Relaxed structures: CdS/In0.25Al0.4375Ga0.3125As0.25P0.3125Sb0.4375 on CdS(110)

Each layer is strained to the substrate's lattice, and an alloy is one quasirandom cell.

Bulk In0.25Al0.4375Ga0.3125As0.25P0.3125Sb0.4375, strained in its (110) plane (7 Al, 4 As, 5 Ga, 4 In, 5 P and 7 Sb atoms), relaxed in r2SCAN+rVV10:
32
Lattice="8.2915 0 0 0 11.726 0 0 0 8.3913" pbc="T T T"
In 8.227 0.051 0.865
In 4.123 5.727 0.911
As 6.144 10.267 0.86
P 2.031 4.219 0.999
P 6.266 4.227 1.018
Al 0.025 5.534 1.021
Sb 2.11 10.123 1.046
In 4.176 0.197 1.084
Ga 2.199 2.967 3.037
In 6.272 8.932 3.044
Al 6.087 3.019 3.141
Sb 0.069 7.167 3.106
Sb 0.002 1.538 3.21
P 4.151 1.614 3.215
Sb 4.111 7.269 3.231
Ga 2.058 8.845 3.328
Ga 4.063 0.221 5.216
As 6.159 4.322 5.288
Sb 2.095 4.38 5.273
Al 8.144 5.73 5.255
As 2.117 10.345 5.32
Al 0.13 0.112 5.438
Al 4.259 5.862 5.425
Sb 6.202 10.43 5.356
Ga 2.227 8.708 7.233
P 0.004 1.614 7.267
As 4.132 1.619 7.274
P 4.17 7.319 7.276
Ga 2.021 2.887 7.423
Al 6.259 2.924 7.351
Sb 8.281 7.256 7.37
Al 6.062 8.738 7.382

A superlattice of the two layers (14 Al, 8 As, 32 Cd, 10 Ga, 8 In, 10 P, 32 S and 14 Sb atoms), relaxed in r2SCAN:
128
Lattice="8.2915 0 0 0 11.726 0 0 0 33.3657" pbc="T T T"
Cd 4.119 5.828 0.828
Cd 0.005 11.686 0.825
S 6.192 4.209 0.861
S 2.087 10.128 0.897
Cd 4.127 11.702 0.868
S 2.103 4.207 0.969
Cd 0.024 5.719 0.991
S 6.191 10.142 1.024
S 8.287 1.259 3.038
Cd 6.215 2.726 2.995
S 4.137 7.114 3.038
Cd 2.072 8.601 2.978
S 4.147 1.264 3.075
Cd 2.073 2.716 3.059
S 0.005 7.121 3.125
Cd 6.215 8.566 3.067
S 2.069 4.19 5.125
S 6.218 4.188 5.083
Cd 4.142 5.656 5.119
S 2.072 10.048 5.08
S 6.218 10.056 5.122
Cd 0.001 11.526 5.118
Cd -0.001 5.658 5.199
Cd 4.143 11.524 5.15
S 4.147 1.265 7.224
S 8.289 1.269 7.19
Cd 2.074 2.734 7.209
Cd 6.216 2.744 7.187
S 4.145 7.12 7.192
Cd 2.074 8.598 7.176
Cd 6.217 8.592 7.199
S 0 7.125 7.261
S 2.075 4.187 9.294
S 6.218 4.179 9.293
Cd 0 5.659 9.344
Cd 4.148 5.66 9.277
S 2.075 10.064 9.258
S 6.217 10.073 9.262
Cd 0.002 11.535 9.27
Cd 4.144 11.542 9.319
S 4.146 7.159 11.33
Cd 6.219 8.625 11.34
S 0.006 1.243 11.362
S 4.145 1.227 11.431
Cd 2.081 2.707 11.367
Cd 6.217 2.701 11.377
S 0.003 7.157 11.403
Cd 2.077 8.637 11.358
S 2.077 4.225 13.398
S 6.221 4.193 13.434
Cd 4.162 5.643 13.357
Cd 8.282 5.643 13.435
S 6.228 10.047 13.44
S 2.072 10.042 13.481
Cd 0.001 11.532 13.467
Cd 4.155 11.53 13.567
S 8.286 1.469 15.407
S 4.158 1.485 15.515
S 4.178 7.074 15.472
Cd 2.068 2.954 15.615
Cd 2.076 8.528 15.55
Cd 6.226 8.604 15.553
Cd 6.233 2.994 15.707
S 8.269 6.972 15.652
As 6.174 10.426 17.398
In 8.252 0.168 17.571
Al 0.022 5.735 17.606
P 1.999 4.405 17.676
In 4.119 5.807 17.673
Sb 2.112 10.24 17.684
In 4.186 0.29 17.76
P 6.292 4.45 17.796
In 6.271 9.172 19.633
Ga 2.187 3.162 19.69
Sb 0.061 7.395 19.675
P 4.149 1.807 19.828
Al 6.093 3.216 19.835
Sb 8.291 1.732 19.857
Sb 4.11 7.511 19.872
Ga 2.04 9.067 19.997
Ga 4.064 0.414 21.838
Al 8.145 5.933 21.824
Sb 2.1 4.585 21.911
As 6.162 4.525 21.954
As 2.115 10.551 21.982
Sb 6.197 10.618 21.987
Al 0.122 0.299 22.079
Al 4.265 6.073 22.051
P 0.003 1.802 23.904
As 4.134 1.815 23.89
P 4.17 7.519 23.91
Ga 2.223 8.902 23.877
Al 6.263 3.117 23.995
Sb 8.279 7.448 23.955
Al 6.065 8.932 24.022
Ga 2.019 3.082 24.052
In 8.226 0.238 25.895
In 4.122 5.915 25.923
As 6.152 10.435 25.918
P 2.026 4.417 26.013
P 6.266 4.426 26.036
Al 0.022 5.728 26.001
In 4.181 0.372 26.074
Sb 2.107 10.306 26.085
Ga 2.194 3.163 28.048
Sb 0.069 7.318 28.109
In 6.271 9.083 28.107
Sb 8.285 1.74 28.23
P 4.152 1.816 28.184
Al 6.083 3.227 28.152
Sb 4.107 7.424 28.263
Ga 2.052 8.999 28.35
Ga 4.059 0.408 30.148
As 6.149 4.5 30.318
Sb 2.108 4.551 30.311
Al 8.15 5.9 30.277
As 2.12 10.545 30.304
Al 0.122 0.285 30.436
Sb 6.186 10.618 30.403
Al 4.256 6.074 30.494
Ga 2.21 8.942 32.227
P 0.008 1.678 32.331
As 4.136 1.653 32.258
Al 6.253 2.972 32.283
Sb 8.278 7.53 32.305
P 4.157 7.559 32.329
Ga 2.037 2.928 32.362
Al 6.064 8.944 32.456
